Relaxed surfaces of Mn2BO4 (P21/c)

Miller indices refer to the conventional cell with roughly a = 3.2 Å, b = 9.4 Å, c = 9.8 Å, beta = 108.8°. A slab's termination, or an adsorbate's site, needn't be the most stable one. Unless it was free, the lattice is the bulk crystal's, which may come from another functional.

A (011) slab (16 B, 32 Mn and 64 O atoms), relaxed in r2SCAN+U:
112
Lattice="6.5248 0 0 0.1527 13.3061 0 0 0 28.8662" pbc="T T F"
O 5.622 0.148 7.942
O 2.714 0.171 7.963
O 6.238 2.584 8.018
O 3.103 2.653 8.079
Mn 1.033 12.255 8.445
B 2.625 1.473 8.481
B 5.692 1.45 8.459
Mn 4.29 12.239 8.483
O 5.728 10.917 8.718
O 2.781 10.926 8.756
O 2.651 8.56 9.314
O 5.88 8.552 9.278
Mn 5.581 3.744 9.632
B 5.842 9.866 9.623
Mn 2.332 3.773 9.658
Mn 0.947 7.242 9.727
Mn 4.196 7.2 9.738
B 2.758 9.869 9.657
O 2.04 1.563 9.772
O 5.288 1.573 9.815
O 2.463 5.775 10.225
O 5.678 5.762 10.241
O 0.876 12.597 10.497
O 4.14 12.623 10.544
Mn 0.661 1.135 10.981
Mn 3.92 1.156 11.029
O 5.945 10.197 11.002
O 0.552 3.148 11.106
O 3.802 3.162 11.121
O 2.815 10.18 11.054
Mn 2.656 12.069 11.638
Mn 5.912 12.057 11.613
O 0.991 7.418 11.786
O 4.292 7.613 11.759
Mn 2.44 6.277 12.135
Mn 5.746 6.292 12.115
O 5.806 0.538 12.209
O 2.53 0.554 12.221
B 0.661 3.537 12.427
B 3.926 3.573 12.429
Mn 1.008 9.387 12.447
Mn 4.296 9.381 12.45
O 0.552 4.877 12.746
O 3.817 4.923 12.726
O 4.485 11.396 12.988
O 1.235 11.525 12.993
O 0.89 2.61 13.387
O 4.164 2.657 13.401
O 2.679 8.958 13.62
O 5.797 8.962 13.617
Mn 2.525 1.429 14.049
Mn 5.785 1.407 14.039
O 5.623 6.634 14.096
O 2.364 6.662 14.159
B 4.355 11.799 14.336
B 1.154 11.851 14.339
B 5.655 7.944 14.532
B 2.459 7.993 14.539
O 4.452 13.131 14.714
Mn 0.878 5.082 14.833
Mn 4.139 5.057 14.824
O 1.191 13.161 14.777
O 1.003 10.833 15.251
O 4.131 10.837 15.257
O 2.499 3.833 15.472
O 5.773 3.88 15.485
O 5.583 8.271 15.878
O 2.333 8.394 15.888
O 2.848 1.567 16.146
O 6.11 1.613 16.128
B 2.738 2.917 16.443
B 6.003 2.953 16.446
Mn 2.514 10.414 16.421
Mn 5.802 10.409 16.429
Mn 4.222 0.213 16.738
O 4.135 5.935 16.651
O 0.858 5.952 16.665
Mn 0.914 0.197 16.758
O 2.517 12.183 17.115
O 5.82 12.375 17.087
Mn 4.163 7.725 17.236
Mn 0.907 7.738 17.26
O 2.863 3.327 17.751
O 6.112 3.343 17.766
Mn 2.745 5.333 17.844
O 4.014 9.611 17.822
Mn 6.003 5.355 17.892
O 0.882 9.6 17.868
O 2.679 7.171 18.33
O 5.941 7.199 18.375
O 0.983 0.73 18.631
O 4.197 0.716 18.646
O 1.377 4.916 19.058
O 4.624 4.927 19.101
Mn 2.612 12.596 19.134
Mn 5.86 12.551 19.148
Mn 1.083 2.745 19.24
Mn 4.333 2.716 19.213
B 0.976 9.93 19.249
B 4.056 9.924 19.218
O 0.928 11.242 19.596
O 4.15 11.234 19.562
O 4.034 8.867 20.121
O 1.089 8.877 20.153
B 0.973 5.039 20.414
B 4.039 5.015 20.392
Mn 5.783 7.541 20.429
Mn 2.526 7.555 20.391
O 3.563 3.833 20.794
O 0.426 3.905 20.854
O 1.043 6.341 20.932
O 3.949 6.316 20.912

A (011) slab with CO added as an adsorbate (16 B, 1 C, 32 Mn and 65 O atoms), relaxed in r2SCAN+U with the first 32 atoms held:
114
Lattice="6.5248 0 0 0.1527 13.3061 0 0 0 28.8662" pbc="T T F"
O 5.55 0.141 6.692
O 2.65 0.177 6.703
O 6.175 2.576 6.769
O 3.037 2.657 6.829
B 5.625 1.444 7.21
B 2.56 1.475 7.228
Mn 4.213 12.235 7.226
Mn 0.962 12.254 7.181
O 2.704 10.93 7.449
O 5.645 10.908 7.487
O 5.816 8.542 8.034
O 2.58 8.566 8.032
Mn 5.54 3.742 8.386
Mn 2.288 3.773 8.413
B 5.732 9.85 8.383
B 2.643 9.882 8.367
O 1.979 1.558 8.521
Mn 0.907 7.241 8.472
Mn 4.146 7.203 8.486
O 5.222 1.568 8.567
O 2.455 5.777 8.967
O 5.672 5.756 8.994
O 0.788 12.594 9.233
O 4.063 12.61 9.294
Mn 0.593 1.128 9.726
O 2.618 10.212 9.749
Mn 3.851 1.148 9.777
O 5.764 10.169 9.778
O 0.496 3.139 9.862
O 3.741 3.153 9.881
Mn 5.824 12.049 10.368
Mn 2.56 12.072 10.367
O 0.994 7.414 10.532
O 4.289 7.614 10.512
Mn 2.443 6.273 10.874
Mn 5.755 6.289 10.866
O 5.74 0.527 10.962
O 2.469 0.552 10.967
B 0.64 3.528 11.18
B 3.905 3.57 11.183
Mn 1.023 9.39 11.184
Mn 4.311 9.365 11.203
O 0.585 4.872 11.494
O 3.832 4.926 11.468
O 1.164 11.538 11.72
O 4.427 11.367 11.764
O 0.852 2.594 12.136
O 4.144 2.656 12.157
O 2.75 8.977 12.33
O 5.887 8.946 12.394
Mn 2.489 1.433 12.797
Mn 5.755 1.395 12.788
O 5.669 6.621 12.852
O 2.398 6.688 12.891
B 4.305 11.78 13.102
B 1.093 11.856 13.075
B 5.735 7.936 13.293
B 2.517 8.013 13.266
O 4.428 13.105 13.476
O 1.159 13.171 13.515
Mn 0.893 5.101 13.582
Mn 4.164 5.06 13.568
O 0.946 10.845 13.971
O 4.081 10.814 14.039
O 2.506 3.836 14.21
O 5.799 3.891 14.227
O 5.658 8.255 14.647
O 2.384 8.426 14.603
O 2.832 1.563 14.892
O 6.078 1.616 14.872
B 2.754 2.919 15.179
B 6.016 2.961 15.186
Mn 2.514 10.425 15.165
Mn 5.806 10.402 15.177
O 4.197 5.937 15.399
O 0.912 5.965 15.409
Mn 0.913 0.198 15.496
Mn 4.223 0.213 15.487
O 2.531 12.18 15.849
O 5.825 12.378 15.832
Mn 0.986 7.746 16.006
Mn 4.258 7.722 16.003
O 2.924 3.333 16.48
O 6.162 3.35 16.504
Mn 2.812 5.337 16.582
O 1.044 9.632 16.585
O 4.186 9.583 16.615
Mn 6.068 5.366 16.654
O 2.752 7.181 17.068
O 6.029 7.204 17.157
O 0.994 0.73 17.37
O 4.212 0.71 17.393
O 1.444 4.91 17.793
O 4.671 4.927 17.841
Mn 4.383 2.713 17.945
Mn 2.672 12.595 17.873
Mn 5.91 12.554 17.887
Mn 1.126 2.739 17.973
B 1.085 9.948 17.981
B 4.159 9.916 17.994
O 4.232 11.233 18.33
O 0.999 11.255 18.333
O 1.184 8.89 18.872
O 4.09 8.875 18.914
B 4.099 5.003 19.138
Mn 2.61 7.551 19.127
B 1.062 5.033 19.154
Mn 5.861 7.58 19.23
O 3.639 3.814 19.54
O 0.509 3.902 19.6
O 1.16 6.326 19.679
O 4.002 6.295 19.667
C 5.89 7.674 21.607
O 5.931 7.435 22.702

A (011) slab with CO added as an adsorbate (16 B, 1 C, 32 Mn and 65 O atoms), relaxed in r2SCAN+U with the first 32 atoms held:
114
Lattice="6.5248 0 0 0.1527 13.3061 0 0 0 28.8662" pbc="T T F"
O 5.55 0.141 6.692
O 2.65 0.177 6.703
O 6.175 2.576 6.769
O 3.037 2.657 6.829
B 5.625 1.444 7.21
B 2.56 1.475 7.228
Mn 4.213 12.235 7.226
Mn 0.962 12.254 7.181
O 2.704 10.93 7.449
O 5.645 10.908 7.487
O 5.816 8.542 8.034
O 2.58 8.566 8.032
Mn 5.54 3.742 8.386
Mn 2.288 3.773 8.413
B 5.732 9.85 8.383
B 2.643 9.882 8.367
O 1.979 1.558 8.521
Mn 0.907 7.241 8.472
Mn 4.146 7.203 8.486
O 5.222 1.568 8.567
O 2.455 5.777 8.967
O 5.672 5.756 8.994
O 0.788 12.594 9.233
O 4.063 12.61 9.294
Mn 0.593 1.128 9.726
O 2.618 10.212 9.749
Mn 3.851 1.148 9.777
O 5.764 10.169 9.778
O 0.496 3.139 9.862
O 3.741 3.153 9.881
Mn 5.824 12.049 10.368
Mn 2.56 12.072 10.367
O 1.003 7.415 10.534
O 4.305 7.607 10.523
Mn 2.439 6.26 10.879
Mn 5.765 6.286 10.87
O 5.739 0.529 10.958
O 2.458 0.551 10.96
B 0.651 3.536 11.179
B 3.903 3.567 11.187
Mn 1.039 9.383 11.192
Mn 4.321 9.362 11.211
O 0.604 4.881 11.49
O 3.833 4.922 11.485
O 4.418 11.374 11.729
O 1.164 11.524 11.733
O 0.861 2.597 12.132
O 4.134 2.64 12.148
O 2.764 8.964 12.354
O 5.899 8.964 12.42
Mn 2.489 1.434 12.781
Mn 5.752 1.409 12.758
O 5.7 6.633 12.862
O 2.387 6.677 12.92
B 1.112 11.846 13.08
B 4.308 11.785 13.069
B 5.763 7.947 13.313
B 2.516 8.005 13.296
O 4.359 13.128 13.422
O 1.103 13.163 13.506
Mn 4.134 5.131 13.594
Mn 0.88 5.152 13.627
O 1.037 10.826 13.992
O 4.148 10.829 14.006
O 5.778 3.942 14.14
O 2.499 3.875 14.217
O 2.377 8.404 14.632
O 5.706 8.241 14.675
O 6.013 1.671 14.821
O 2.72 1.584 14.89
B 5.901 3.013 15.106
B 2.593 2.937 15.185
Mn 2.536 10.419 15.166
Mn 5.832 10.398 15.161
Mn 4.144 0.191 15.413
O 4.223 5.973 15.395
Mn 0.85 0.207 15.458
O 0.946 5.842 15.658
O 2.51 12.192 15.809
O 5.804 12.409 15.758
Mn 4.212 7.728 15.999
Mn 0.949 7.706 16.106
O 5.887 3.396 16.444
O 2.555 3.328 16.521
O 4.039 9.652 16.55
O 0.895 9.588 16.614
Mn 2.636 5.319 16.687
Mn 5.864 5.349 16.775
O 2.695 7.177 17.127
O 5.94 7.184 17.211
O 0.867 0.729 17.326
O 4.101 0.709 17.278
Mn 4.177 2.673 17.746
O 4.227 4.912 17.83
Mn 2.61 12.631 17.825
Mn 5.871 12.617 17.831
B 4.17 10.027 17.923
Mn 0.733 2.677 17.964
B 1.052 9.99 17.979
O 0.941 4.728 18.235
O 4.219 11.344 18.236
O 0.963 11.314 18.26
O 1.275 9.001 18.909
O 4.261 9.021 18.859
Mn 2.82 7.77 19.177
O 5.496 2.983 19.268
B 1.654 5.264 19.286
Mn 6.056 7.585 19.259
B 4.091 5.137 19.36
O 2.788 4.584 19.688
O 1.402 6.567 19.678
O 4.242 6.555 19.652
C 5.352 4.177 19.927
O 6.166 4.513 20.759

A (011) slab with CO added as an adsorbate (16 B, 1 C, 32 Mn and 65 O atoms), relaxed in r2SCAN+U with the first 32 atoms held:
114
Lattice="6.5248 0 0 0.1527 13.3061 0 0 0 28.8662" pbc="T T F"
O 5.55 0.141 6.692
O 2.65 0.177 6.703
O 6.175 2.576 6.769
O 3.037 2.657 6.829
B 5.625 1.444 7.21
B 2.56 1.475 7.228
Mn 4.213 12.235 7.226
Mn 0.962 12.254 7.181
O 2.704 10.93 7.449
O 5.645 10.908 7.487
O 5.816 8.542 8.034
O 2.58 8.566 8.032
Mn 5.54 3.742 8.386
Mn 2.288 3.773 8.413
B 5.732 9.85 8.383
B 2.643 9.882 8.367
O 1.979 1.558 8.521
Mn 0.907 7.241 8.472
Mn 4.146 7.203 8.486
O 5.222 1.568 8.567
O 2.455 5.777 8.967
O 5.672 5.756 8.994
O 0.788 12.594 9.233
O 4.063 12.61 9.294
Mn 0.593 1.128 9.726
O 2.618 10.212 9.749
Mn 3.851 1.148 9.777
O 5.764 10.169 9.778
O 0.496 3.139 9.862
O 3.741 3.153 9.881
Mn 5.824 12.049 10.368
Mn 2.56 12.072 10.367
O 0.991 7.413 10.531
O 4.286 7.614 10.51
Mn 2.44 6.273 10.874
Mn 5.752 6.288 10.866
O 5.74 0.527 10.961
O 2.469 0.553 10.967
B 0.641 3.529 11.18
B 3.908 3.572 11.182
Mn 1.015 9.389 11.185
Mn 4.304 9.366 11.201
O 0.583 4.873 11.494
O 3.832 4.928 11.466
O 1.157 11.536 11.716
O 4.421 11.369 11.759
O 0.854 2.598 12.139
O 4.153 2.663 12.159
O 2.742 8.975 12.329
O 5.875 8.946 12.393
Mn 2.492 1.434 12.798
Mn 5.758 1.393 12.788
O 5.662 6.62 12.851
O 2.391 6.684 12.889
B 4.291 11.781 13.097
B 1.078 11.856 13.068
B 5.727 7.934 13.29
B 2.514 8.009 13.264
O 4.406 13.107 13.471
O 1.138 13.172 13.506
Mn 0.902 5.096 13.584
Mn 4.169 5.052 13.57
O 0.93 10.846 13.967
O 4.066 10.813 14.03
O 2.51 3.832 14.213
O 5.809 3.902 14.257
O 5.654 8.251 14.645
O 2.39 8.42 14.603
O 2.82 1.563 14.898
O 6.063 1.618 14.878
B 2.749 2.918 15.187
B 6.02 2.959 15.205
Mn 2.507 10.427 15.157
Mn 5.793 10.4 15.17
O 4.189 5.937 15.401
O 0.928 5.956 15.42
Mn 0.892 0.187 15.484
Mn 4.209 0.217 15.483
O 2.525 12.177 15.842
O 5.808 12.377 15.818
Mn 0.995 7.745 16.002
Mn 4.255 7.723 15.999
O 2.92 3.335 16.488
O 6.176 3.341 16.527
Mn 2.812 5.342 16.599
Mn 6.073 5.356 16.648
O 1.053 9.63 16.582
O 4.2 9.586 16.612
O 2.756 7.189 17.078
O 6.033 7.198 17.137
O 0.966 0.709 17.328
O 4.199 0.72 17.389
O 1.463 4.906 17.836
O 4.672 4.94 17.839
Mn 4.395 2.725 17.938
Mn 2.664 12.606 17.861
Mn 5.908 12.565 17.875
Mn 1.153 2.739 18.024
B 4.175 9.926 17.991
B 1.091 9.958 17.975
O 4.229 11.243 18.322
O 1.002 11.264 18.321
O 1.187 8.906 18.875
O 4.127 8.881 18.915
B 4.124 5.026 19.146
Mn 2.619 7.581 19.139
B 1.017 5.091 19.17
Mn 5.863 7.569 19.184
O 3.668 3.837 19.558
O 0.403 4.006 19.635
O 4.031 6.324 19.666
O 1.122 6.397 19.669
C 1.935 1.884 20.126
O 2.045 1.753 21.237

A (011) slab with CO added as an adsorbate (16 B, 1 C, 32 Mn and 65 O atoms), relaxed in r2SCAN+U with the first 32 atoms held:
114
Lattice="6.5248 0 0 0.1527 13.3061 0 0 0 28.8662" pbc="T T F"
O 5.55 0.141 6.692
O 2.65 0.177 6.703
O 6.175 2.576 6.769
O 3.037 2.657 6.829
B 5.625 1.444 7.21
B 2.56 1.475 7.228
Mn 4.213 12.235 7.226
Mn 0.962 12.254 7.181
O 2.704 10.93 7.449
O 5.645 10.908 7.487
O 5.816 8.542 8.034
O 2.58 8.566 8.032
Mn 5.54 3.742 8.386
Mn 2.288 3.773 8.413
B 5.732 9.85 8.383
B 2.643 9.882 8.367
O 1.979 1.558 8.521
Mn 0.907 7.241 8.472
Mn 4.146 7.203 8.486
O 5.222 1.568 8.567
O 2.455 5.777 8.967
O 5.672 5.756 8.994
O 0.788 12.594 9.233
O 4.063 12.61 9.294
Mn 0.593 1.128 9.726
O 2.618 10.212 9.749
Mn 3.851 1.148 9.777
O 5.764 10.169 9.778
O 0.496 3.139 9.862
O 3.741 3.153 9.881
Mn 5.824 12.049 10.368
Mn 2.56 12.072 10.367
O 0.992 7.414 10.531
O 4.287 7.614 10.51
Mn 2.442 6.273 10.874
Mn 5.753 6.289 10.865
O 5.74 0.528 10.961
O 2.468 0.552 10.967
B 0.644 3.53 11.179
B 3.907 3.57 11.183
Mn 1.016 9.39 11.185
Mn 4.304 9.365 11.2
O 0.586 4.875 11.491
O 3.832 4.926 11.468
O 1.157 11.538 11.717
O 4.421 11.368 11.759
O 0.86 2.6 12.138
O 4.148 2.658 12.158
O 2.742 8.976 12.329
O 5.877 8.948 12.391
Mn 2.493 1.431 12.798
Mn 5.76 1.396 12.786
O 5.663 6.622 12.849
O 2.397 6.685 12.89
B 4.291 11.781 13.097
B 1.081 11.856 13.071
B 5.728 7.936 13.289
B 2.517 8.01 13.263
O 4.41 13.107 13.469
O 1.144 13.171 13.512
Mn 0.904 5.095 13.579
Mn 4.17 5.058 13.57
O 0.932 10.841 13.965
O 4.062 10.816 14.032
O 2.517 3.842 14.229
O 5.805 3.894 14.228
O 5.654 8.255 14.643
O 2.392 8.421 14.602
O 2.824 1.566 14.897
O 6.077 1.618 14.87
B 2.759 2.92 15.195
B 6.023 2.962 15.185
Mn 2.502 10.425 15.156
Mn 5.792 10.404 15.173
O 4.203 5.931 15.411
O 0.925 5.962 15.408
Mn 0.899 0.199 15.492
Mn 4.205 0.207 15.479
O 2.513 12.177 15.842
O 5.818 12.378 15.822
Mn 0.996 7.745 15.999
Mn 4.26 7.723 16.001
O 2.933 3.33 16.501
O 6.181 3.353 16.501
Mn 2.818 5.337 16.595
Mn 6.076 5.36 16.646
O 1.057 9.629 16.584
O 4.199 9.586 16.61
O 2.761 7.182 17.077
O 6.032 7.202 17.136
O 0.98 0.735 17.362
O 4.174 0.691 17.36
O 1.441 4.926 17.802
O 4.712 4.912 17.875
Mn 2.666 12.596 17.861
Mn 5.904 12.571 17.878
Mn 4.409 2.708 17.991
Mn 1.143 2.752 17.965
B 4.175 9.926 17.989
B 1.085 9.955 17.977
O 4.238 11.241 18.323
O 0.997 11.261 18.324
O 1.175 8.898 18.875
O 4.117 8.884 18.913
Mn 2.621 7.584 19.14
B 4.108 5.048 19.151
B 1.073 5.057 19.166
Mn 5.876 7.561 19.181
O 0.54 3.922 19.626
O 3.581 3.899 19.575
O 1.147 6.361 19.677
O 4.05 6.355 19.656
C 5.413 1.912 20.035
O 5.499 1.756 21.145

A (011) slab (16 B, 32 Mn and 64 O atoms), relaxed in r2SCAN+U with the first 32 atoms held:
112
Lattice="6.5248 0 0 0.1527 13.3061 0 0 0 28.8662" pbc="T T F"
O 5.55 0.141 6.692
O 2.65 0.177 6.703
O 6.175 2.576 6.769
O 3.037 2.657 6.829
B 5.625 1.444 7.21
B 2.56 1.475 7.228
Mn 4.213 12.235 7.226
Mn 0.962 12.254 7.181
O 2.704 10.93 7.449
O 5.645 10.908 7.487
O 5.816 8.542 8.034
O 2.58 8.566 8.032
Mn 5.54 3.742 8.386
Mn 2.288 3.773 8.413
B 5.732 9.85 8.383
B 2.643 9.882 8.367
O 1.979 1.558 8.521
Mn 0.907 7.241 8.472
Mn 4.146 7.203 8.486
O 5.222 1.568 8.567
O 2.455 5.777 8.967
O 5.672 5.756 8.994
O 0.788 12.594 9.233
O 4.063 12.61 9.294
Mn 0.593 1.128 9.726
O 2.618 10.212 9.749
Mn 3.851 1.148 9.777
O 5.764 10.169 9.778
O 0.496 3.139 9.862
O 3.741 3.153 9.881
Mn 5.824 12.049 10.368
Mn 2.56 12.072 10.367
O 0.992 7.414 10.531
O 4.287 7.616 10.511
Mn 2.441 6.274 10.874
Mn 5.752 6.29 10.865
O 5.741 0.527 10.961
O 2.469 0.552 10.967
B 0.642 3.529 11.179
B 3.907 3.57 11.182
Mn 1.018 9.391 11.185
Mn 4.306 9.367 11.202
O 0.583 4.873 11.493
O 3.83 4.926 11.467
O 1.16 11.538 11.724
O 4.424 11.371 11.762
O 0.857 2.597 12.137
O 4.15 2.658 12.157
O 2.744 8.979 12.329
O 5.88 8.95 12.393
Mn 2.493 1.432 12.799
Mn 5.76 1.394 12.788
O 5.661 6.624 12.849
O 2.394 6.688 12.889
B 4.299 11.783 13.101
B 1.086 11.858 13.077
B 5.727 7.938 13.29
B 2.514 8.013 13.264
O 4.418 13.109 13.476
O 1.15 13.173 13.517
Mn 0.899 5.096 13.578
Mn 4.166 5.057 13.567
O 0.937 10.847 13.976
O 4.072 10.818 14.036
O 2.509 3.832 14.209
O 5.802 3.892 14.23
O 5.649 8.257 14.644
O 2.385 8.425 14.602
O 2.829 1.563 14.899
O 6.076 1.615 14.875
B 2.75 2.919 15.183
B 6.015 2.96 15.188
Mn 2.507 10.428 15.163
Mn 5.795 10.405 15.182
O 4.188 5.937 15.4
O 0.915 5.963 15.404
Mn 0.906 0.199 15.501
Mn 4.217 0.216 15.491
O 5.819 12.382 15.836
O 2.524 12.181 15.855
Mn 0.985 7.746 15.998
Mn 4.248 7.724 15.998
O 2.912 3.336 16.486
O 6.159 3.349 16.506
Mn 2.804 5.343 16.589
Mn 6.063 5.362 16.641
O 1.042 9.626 16.589
O 4.184 9.587 16.612
O 2.745 7.186 17.072
O 6.02 7.202 17.133
O 0.988 0.732 17.373
O 4.202 0.714 17.398
O 1.432 4.924 17.799
O 4.676 4.932 17.845
Mn 2.662 12.593 17.879
Mn 5.901 12.556 17.895
Mn 1.12 2.748 17.98
Mn 4.369 2.718 17.951
B 1.075 9.947 17.984
B 4.161 9.915 17.995
O 4.224 11.231 18.332
O 0.992 11.254 18.332
O 1.162 8.889 18.88
O 4.104 8.866 18.911
B 4.093 5.015 19.137
Mn 2.593 7.561 19.14
B 1.029 5.047 19.155
Mn 5.843 7.542 19.183
O 3.615 3.833 19.534
O 0.479 3.914 19.594
O 1.102 6.349 19.673
O 4.004 6.313 19.662

A (011) slab with H2O added as an adsorbate (16 B, 2 H, 32 Mn and 65 O atoms), relaxed in r2SCAN+U with the first 32 atoms held:
115
Lattice="6.5248 0 0 0.1527 13.3061 0 0 0 28.8662" pbc="T T F"
O 5.55 0.141 6.692
O 2.65 0.177 6.703
O 6.175 2.576 6.769
O 3.037 2.657 6.829
B 5.625 1.444 7.21
B 2.56 1.475 7.228
Mn 4.213 12.235 7.226
Mn 0.962 12.254 7.181
O 2.704 10.93 7.449
O 5.645 10.908 7.487
O 5.816 8.542 8.034
O 2.58 8.566 8.032
Mn 5.54 3.742 8.386
Mn 2.288 3.773 8.413
B 5.732 9.85 8.383
B 2.643 9.882 8.367
O 1.979 1.558 8.521
Mn 0.907 7.241 8.472
Mn 4.146 7.203 8.486
O 5.222 1.568 8.567
O 2.455 5.777 8.967
O 5.672 5.756 8.994
O 0.788 12.594 9.233
O 4.063 12.61 9.294
Mn 0.593 1.128 9.726
O 2.618 10.212 9.749
Mn 3.851 1.148 9.777
O 5.764 10.169 9.778
O 0.496 3.139 9.862
O 3.741 3.153 9.881
Mn 5.824 12.049 10.368
Mn 2.56 12.072 10.367
O 0.976 7.417 10.539
O 4.261 7.611 10.513
Mn 2.411 6.252 10.872
Mn 5.717 6.288 10.874
O 5.74 0.535 10.956
O 2.46 0.558 10.957
B 0.621 3.547 11.177
B 3.89 3.579 11.185
Mn 0.987 9.378 11.232
Mn 4.266 9.361 11.228
O 0.522 4.889 11.488
O 3.804 4.93 11.473
O 4.409 11.385 11.723
O 1.157 11.524 11.688
O 0.858 2.639 12.153
O 4.122 2.67 12.164
O 2.692 8.918 12.43
O 5.811 8.92 12.423
Mn 2.486 1.447 12.77
Mn 5.752 1.431 12.774
O 2.338 6.596 12.888
O 5.592 6.606 12.898
B 1.035 11.866 13.033
B 4.344 11.798 13.066
B 2.431 7.911 13.312
B 5.641 7.924 13.337
O 4.435 13.144 13.425
O 1.119 13.201 13.435
Mn 0.805 5.121 13.612
Mn 4.085 5.12 13.632
O 0.825 10.884 13.929
O 4.176 10.855 14.002
O 5.715 3.915 14.221
O 2.443 3.949 14.318
O 2.263 8.223 14.663
O 5.543 8.228 14.696
O 2.873 1.668 14.851
O 6.112 1.666 14.882
Mn 2.494 10.373 15.055
B 2.724 2.984 15.219
B 5.956 3 15.174
Mn 5.783 10.463 15.223
Mn 0.91 0.207 15.382
Mn 4.143 0.185 15.397
O 0.795 5.911 15.564
O 4.114 5.864 15.638
O 2.507 12.371 15.69
O 5.798 12.467 15.869
Mn 0.869 7.738 16.045
Mn 4.146 7.713 16.071
O 6.02 3.387 16.519
O 2.844 3.356 16.57
O 0.88 9.649 16.618
O 4.09 9.63 16.598
Mn 2.596 5.334 16.7
Mn 5.987 5.356 16.876
O 2.675 7.191 17.206
O 5.957 7.213 17.245
O 1.131 0.691 17.293
O 3.958 0.65 17.321
Mn 2.641 12.691 17.685
Mn 4.392 2.65 17.858
B 1.084 10.097 17.932
B 4.089 10.086 17.923
Mn 5.927 12.862 17.915
Mn 0.985 2.699 17.951
O 1.273 4.835 18.015
O 4.058 11.443 18.171
O 1.126 11.454 18.186
O 4.83 4.758 18.387
O 1.206 9.146 18.934
O 4.153 9.16 18.94
O 5.894 1.774 19.026
Mn 6.057 7.759 19.226
Mn 2.707 7.876 19.199
B 4.001 5.41 19.285
B 1.546 5.18 19.485
O 2.917 4.718 19.722
O 1.357 6.636 19.689
O 4.237 6.716 19.653
H 5.932 1.989 19.964
H 6.278 4.54 20.046
O 0.668 4.337 20.26

A (011) slab (16 B, 32 Mn and 64 O atoms), relaxed in r2SCAN+U with the first 32 atoms held:
112
Lattice="6.5248 0 0 0.1527 13.3061 0 0 0 28.8662" pbc="T T F"
O 5.55 0.141 6.692
O 2.65 0.177 6.703
O 6.175 2.576 6.769
O 3.037 2.657 6.829
B 5.625 1.444 7.21
B 2.56 1.475 7.228
Mn 4.213 12.235 7.226
Mn 0.962 12.254 7.181
O 2.704 10.93 7.449
O 5.645 10.908 7.487
O 5.816 8.542 8.034
O 2.58 8.566 8.032
Mn 5.54 3.742 8.386
Mn 2.288 3.773 8.413
B 5.732 9.85 8.383
B 2.643 9.882 8.367
O 1.979 1.558 8.521
Mn 0.907 7.241 8.472
Mn 4.146 7.203 8.486
O 5.222 1.568 8.567
O 2.455 5.777 8.967
O 5.672 5.756 8.994
O 0.788 12.594 9.233
O 4.063 12.61 9.294
Mn 0.593 1.128 9.726
O 2.618 10.212 9.749
Mn 3.851 1.148 9.777
O 5.764 10.169 9.778
O 0.496 3.139 9.862
O 3.741 3.153 9.881
Mn 5.824 12.049 10.368
Mn 2.56 12.072 10.367
O 0.994 7.417 10.535
O 4.291 7.617 10.514
Mn 2.437 6.27 10.878
Mn 5.745 6.292 10.869
O 5.741 0.53 10.959
O 2.46 0.552 10.96
B 0.634 3.535 11.178
B 3.893 3.569 11.187
Mn 1.025 9.383 11.196
Mn 4.311 9.371 11.212
O 0.568 4.881 11.488
O 3.816 4.923 11.481
O 4.421 11.385 11.735
O 1.167 11.518 11.742
O 0.849 2.604 12.137
O 4.122 2.645 12.153
O 2.752 8.973 12.35
O 5.888 8.96 12.425
Mn 2.478 1.426 12.783
Mn 5.744 1.405 12.77
O 5.638 6.634 12.863
O 2.388 6.684 12.907
B 4.322 11.792 13.081
B 1.127 11.857 13.087
B 5.705 7.947 13.316
B 2.497 8.013 13.286
O 4.408 13.129 13.448
O 1.151 13.172 13.505
Mn 0.853 5.126 13.58
Mn 4.13 5.115 13.597
O 1.028 10.847 14.016
O 4.142 10.835 14.01
O 2.471 3.873 14.221
O 5.761 3.907 14.169
O 2.337 8.417 14.621
O 5.601 8.252 14.674
O 6.055 1.641 14.838
O 2.818 1.588 14.874
B 5.975 2.985 15.128
B 2.733 2.94 15.167
Mn 2.525 10.429 15.181
Mn 5.81 10.412 15.179
O 0.842 5.966 15.429
Mn 0.891 0.219 15.491
Mn 4.195 0.212 15.452
O 4.177 5.911 15.491
O 5.81 12.406 15.806
O 2.53 12.208 15.854
Mn 0.907 7.747 16.033
Mn 4.182 7.724 16.034
O 2.917 3.353 16.472
O 6.084 3.37 16.458
Mn 2.666 5.338 16.547
O 0.87 9.604 16.639
O 4.01 9.646 16.55
Mn 6.041 5.339 16.759
O 2.681 7.185 17.099
O 5.958 7.173 17.19
O 0.951 0.77 17.383
O 4.192 0.753 17.359
Mn 4.416 2.707 17.747
O 1.343 4.886 17.759
B 4.045 10.015 17.94
Mn 2.597 12.639 17.866
Mn 5.872 12.589 17.872
Mn 1.04 2.757 18.023
B 0.969 9.954 18.016
O 4.806 4.729 18.155
O 4.175 11.34 18.234
O 0.936 11.274 18.337
O 1.096 8.915 18.933
O 3.973 9.032 18.88
B 4.006 5.27 19.15
Mn 6.078 7.439 19.25
Mn 2.633 7.679 19.167
B 1.527 4.893 19.299
O 2.963 4.491 19.517
O 4.201 6.559 19.589
O 0.686 3.824 19.661
O 1.326 6.337 19.69
